Relaxed surfaces of HS3Cd3Cl (Pm)

Miller indices refer to the conventional cell with roughly a = 4.1 Å, b = 4.1 Å, c = 11.0 Å, beta = 89.7°. A slab's termination, or an adsorbate's site, needn't be the most stable one. Unless it was free, the lattice is the bulk crystal's, which may come from another functional.

A (001) slab (3 Cd, 1 Cl, 1 H and 3 S atoms), relaxed in r2SCAN+rVV10 with the first 3 atoms held:
8
Lattice="4.1097 0 0 0 4.1636 0 0 0 23.5769" pbc="T T F"
S 2.68 0 10.033
Cd 0.627 0 11.535
S 0.608 2.082 12.955
Cl 0.623 2.082 7.176
Cd 2.677 2.082 8.603
Cd 2.654 2.082 14.434
S 2.866 0 15.9
H 1.618 0 16.407

A (001) slab (6 Cd, 2 Cl, 2 H and 6 S atoms), relaxed in r2SCAN+rVV10 with the first 9 atoms held:
16
Lattice="4.1097 0 0 0 4.1636 0 0 0 34.5455" pbc="T T F"
Cd 0.627 0 11.535
S 0.608 2.082 12.955
Cd 2.648 2.082 14.458
S 2.867 0 15.878
H 1.621 0 16.387
Cl 0.916 2.082 18.159
Cd 2.971 2.082 19.6
S 2.976 0 21.002
Cd 0.923 0 22.504
Cl 0.623 2.082 7.197
Cd 2.678 2.082 8.624
S 2.68 0 10.055
S 0.907 2.082 23.951
Cd 2.95 2.082 25.431
S 3.168 0 26.895
H 1.921 0 27.403
